Relaxed structures from a DFT study of these cases:
- Ta in place of one Ru atom in the top plane of the Ru(0001) surface
- Ta in place of one Ru atom 2.1 Å below the Ru(0001) surface
- Ta in place of one Ru atom 4.2 Å below the Ru(0001) surface

They can include metastable forms, forms that only their symmetry keeps from distorting, and reference structures, such as a clean host or a free molecule. Many lattices were held, and may come from another functional. Learned potentials proposed many of the starting structures, and made any amorphous part.

A slab (53 Ru and 1 Ta atoms), relaxed in rev-vdW-DF2 with the first 18 atoms held:
54
Lattice="8.127 0 0 -4.0635 7.0382 0 0 0 24.2" pbc="T T F"
Ru 0 1.564 5.5
Ru 2.709 1.564 5.5
Ru 5.418 1.564 5.5
Ru -1.355 3.91 5.5
Ru 1.354 3.91 5.5
Ru 4.064 3.91 5.5
Ru -2.709 6.256 5.5
Ru 0 6.256 5.5
Ru 2.709 6.256 5.5
Ru 1.355 0.782 7.637
Ru 4.064 0.782 7.637
Ru 6.772 0.782 7.637
Ru 0 3.128 7.637
Ru 2.709 3.128 7.637
Ru 5.418 3.128 7.637
Ru -1.355 5.474 7.637
Ru 1.355 5.474 7.637
Ru 4.064 5.474 7.637
Ru -0.001 1.565 9.755
Ru 2.71 1.565 9.755
Ru 5.418 1.564 9.751
Ru -1.355 3.91 9.751
Ru 1.354 3.908 9.754
Ru 4.064 3.91 9.751
Ru -2.709 6.255 9.755
Ru -0.002 6.257 9.754
Ru 2.711 6.257 9.754
Ru 1.354 0.782 11.933
Ru 4.059 0.784 11.916
Ru 6.777 0.784 11.916
Ru 0 3.123 11.916
Ru 2.708 3.123 11.916
Ru 5.418 3.128 11.941
Ru -1.358 5.477 11.916
Ru 1.354 5.474 11.927
Ru 4.067 5.477 11.916
Ru -0.001 1.564 14.077
Ru 2.709 1.564 14.077
Ru 5.418 1.571 14.062
Ru -1.362 3.906 14.063
Ru 1.354 3.912 14.054
Ru 4.07 3.906 14.062
Ru -2.709 6.255 14.077
Ru 0.002 6.254 14.054
Ru 2.706 6.255 14.054
Ru 1.354 0.781 16.146
Ru 4.042 0.755 16.129
Ru 6.794 0.755 16.129
Ru 0.033 3.122 16.128
Ru 2.675 3.122 16.129
Ru -1.343 5.505 16.129
Ru 1.354 5.473 16.102
Ru 4.051 5.506 16.128
Ta 5.417 3.127 16.224

A slab (53 Ru and 1 Ta atoms), relaxed in rev-vdW-DF2 with the first 18 atoms held:
54
Lattice="8.127 0 0 -4.0635 7.0382 0 0 0 24.2" pbc="T T F"
Ru 0 1.564 5.5
Ru 2.709 1.564 5.5
Ru 5.418 1.564 5.5
Ru -1.355 3.91 5.5
Ru 1.354 3.91 5.5
Ru 4.064 3.91 5.5
Ru -2.709 6.256 5.5
Ru 0 6.256 5.5
Ru 2.709 6.256 5.5
Ru 1.355 0.782 7.637
Ru 4.064 0.782 7.637
Ru 6.772 0.782 7.637
Ru 0 3.128 7.637
Ru 2.709 3.128 7.637
Ru 5.418 3.128 7.637
Ru -1.355 5.474 7.637
Ru 1.355 5.474 7.637
Ru 4.064 5.474 7.637
Ru 0.004 1.568 9.746
Ru 2.706 1.568 9.746
Ru -1.349 3.911 9.746
Ru 4.059 3.911 9.746
Ru 0.002 6.25 9.745
Ru 2.707 6.251 9.746
Ru 5.418 1.564 9.773
Ru 1.355 3.91 9.759
Ru -2.709 6.256 9.752
Ru 1.356 0.78 11.933
Ru 4.051 0.773 11.902
Ru 6.788 0.774 11.902
Ru -0.006 3.124 11.934
Ru 2.719 3.123 11.934
Ru 5.42 3.144 11.902
Ru -1.354 5.475 11.933
Ru 1.356 5.483 11.934
Ru 4.067 5.475 11.933
Ru 0.018 1.568 14.083
Ru 2.698 1.568 14.082
Ta 5.421 1.564 14.115
Ru -1.34 3.92 14.083
Ru 1.358 3.91 14.062
Ru 4.056 3.921 14.082
Ru 0 6.242 14.083
Ru 2.716 6.242 14.083
Ru -2.706 6.256 14.077
Ru 1.359 0.787 16.135
Ru 0.011 3.132 16.133
Ru 2.707 3.131 16.133
Ru -1.345 5.471 16.135
Ru 1.359 5.467 16.133
Ru 4.063 5.472 16.135
Ru 4.048 0.771 16.183
Ru 6.796 0.771 16.183
Ru 5.422 3.151 16.183

A slab (53 Ru and 1 Ta atoms), relaxed in rev-vdW-DF2 with the first 18 atoms held:
54
Lattice="8.127 0 0 -4.0635 7.0382 0 0 0 24.2" pbc="T T F"
Ru 0 1.564 5.5
Ru 2.709 1.564 5.5
Ru 5.418 1.564 5.5
Ru -1.355 3.91 5.5
Ru 1.354 3.91 5.5
Ru 4.064 3.91 5.5
Ru -2.709 6.256 5.5
Ru 0 6.256 5.5
Ru 2.709 6.256 5.5
Ru 1.355 0.782 7.637
Ru 4.064 0.782 7.637
Ru 6.772 0.782 7.637
Ru 0 3.128 7.637
Ru 2.709 3.128 7.637
Ru 5.418 3.128 7.637
Ru -1.355 5.474 7.637
Ru 1.355 5.474 7.637
Ru 4.064 5.474 7.637
Ru 2.709 1.552 9.739
Ru 1.344 3.916 9.739
Ru 4.074 3.916 9.739
Ru 0.004 1.566 9.762
Ru 5.414 1.566 9.762
Ru -1.355 3.912 9.76
Ru -2.708 6.255 9.76
Ru -0.001 6.255 9.76
Ru 2.709 6.251 9.762
Ru 1.34 0.764 11.948
Ru 4.078 0.764 11.948
Ru 6.773 0.781 11.938
Ru -0.023 3.124 11.948
Ta 2.709 3.128 11.934
Ru 5.44 3.124 11.948
Ru -1.355 5.474 11.949
Ru 1.347 5.495 11.948
Ru 4.071 5.495 11.948
Ru -0.002 1.562 14.085
Ru 2.709 1.559 14.115
Ru 5.42 1.562 14.085
Ru -1.355 3.913 14.099
Ru 1.349 3.912 14.115
Ru 4.068 3.912 14.116
Ru -2.707 6.254 14.099
Ru -0.003 6.254 14.099
Ru 2.709 6.258 14.085
Ru 6.772 0.781 16.147
Ru 2.709 3.127 16.15
Ru 1.345 0.776 16.16
Ru 4.073 0.776 16.16
Ru -0.01 3.122 16.16
Ru 5.428 3.122 16.16
Ru -1.355 5.474 16.152
Ru 1.354 5.485 16.16
Ru 4.064 5.485 16.16
